Relaxed surfaces of MgCa2S3 (C2/m)

Miller indices refer to the conventional cell with roughly a = 6.8 Å, b = 11.7 Å, c = 6.8 Å, beta = 109.5°. A slab's termination, or an adsorbate's site, needn't be the most stable one. Unless it was free, the lattice is the bulk crystal's, which may come from another functional.

A (131) slab (16 Ca, 8 Mg and 24 S atoms), relaxed in r2SCAN:
48
Lattice="8.7574 0 0 3.5029 10.5135 0 0 0 23.4932" pbc="T T F"
S 6.121 0.78 7.487
S 4.303 4.424 7.518
S 8.009 6.198 7.525
S 11.256 7.817 7.535
Ca 3.499 1.749 7.601
S 9.654 2.73 7.635
Ca 7.017 3.53 7.62
Ca 5.262 7.016 7.633
S 6.229 9.592 7.642
Ca 3.525 10.495 7.598
Mg 10.486 5.282 7.837
Mg 8.77 8.725 7.825
S 0.11 0.053 10.333
Ca 6.133 0.883 10.316
Mg 0.878 2.617 10.288
Ca 4.404 4.374 10.349
Ca 11.384 7.893 10.329
S 8.689 8.795 10.347
Mg 6.118 9.643 10.31
S 3.394 1.699 10.361
S 7.09 3.468 10.427
S 1.739 5.174 10.352
Ca 7.874 6.128 10.352
S 5.273 7.096 10.442
Ca 0.01 0.005 13.141
S 6.145 0.959 13.141
Ca 3.48 1.759 13.144
S 9.551 2.665 13.067
S 4.49 4.434 13.132
S 2.698 7.851 13.146
S 6.114 9.551 13.051
Mg 7.006 3.516 13.205
Ca 1.751 5.25 13.178
S 7.774 6.08 13.16
Mg 5.269 7.004 13.184
Ca 8.76 8.753 13.165
Mg 6.156 0.851 15.656
Mg 11.375 7.922 15.668
Ca 0.867 2.603 15.873
S 6.987 3.403 15.858
Ca 4.386 4.384 15.892
Ca 7.862 6.151 15.896
S 5.158 7.054 15.851
Ca 6.125 9.631 15.86
S 3.581 1.709 15.975
S 10.521 5.353 16.006
S 8.888 8.829 15.958
S 12.135 10.449 15.968

A (10-1) slab (16 Ca, 8 Mg and 24 S atoms), relaxed in r2SCAN:
48
Lattice="7.8297 0 0 0 11.755 0 0 0 23.4996" pbc="T T F"
S 5.926 2.038 7.491
S 1.811 5.878 7.525
S 5.926 9.717 7.491
Ca 0.012 0 7.594
Ca 3.895 0 7.596
S 1.9 2.046 7.647
Ca 3.908 3.958 7.633
S 6.017 5.878 7.566
Ca 3.908 7.797 7.633
S 1.9 9.709 7.647
Mg 0.009 3.948 7.839
Mg 0.009 7.807 7.839
S 3.796 0 10.326
Ca 5.87 1.937 10.319
Mg 1.967 1.962 10.304
Mg 1.967 9.793 10.304
Ca 5.87 9.818 10.319
S 0.122 0 10.358
S 0.05 3.857 10.355
S 3.864 3.853 10.446
Ca 1.967 5.878 10.358
Ca 5.857 5.878 10.364
S 0.05 7.898 10.355
S 3.864 7.902 10.446
Ca 0.018 0 13.135
Ca 3.908 0 13.142
S 2.012 2.025 13.054
S 5.826 2.021 13.145
S 5.754 5.878 13.142
S 2.012 9.73 13.054
S 5.826 9.734 13.145
Ca 0.005 3.941 13.181
Mg 3.908 3.916 13.196
S 2.08 5.878 13.173
Ca 0.005 7.814 13.181
Mg 3.908 7.839 13.196
Mg 5.867 1.929 15.661
Mg 5.867 9.826 15.661
S 7.688 0 15.934
Ca 1.967 1.92 15.866
S 3.975 3.831 15.852
Ca 1.98 5.878 15.904
Ca 5.863 5.878 15.906
S 3.975 7.924 15.852
Ca 1.967 9.835 15.866
S 4.065 0 15.974
S 7.779 3.84 16.009
S 7.779 7.915 16.009
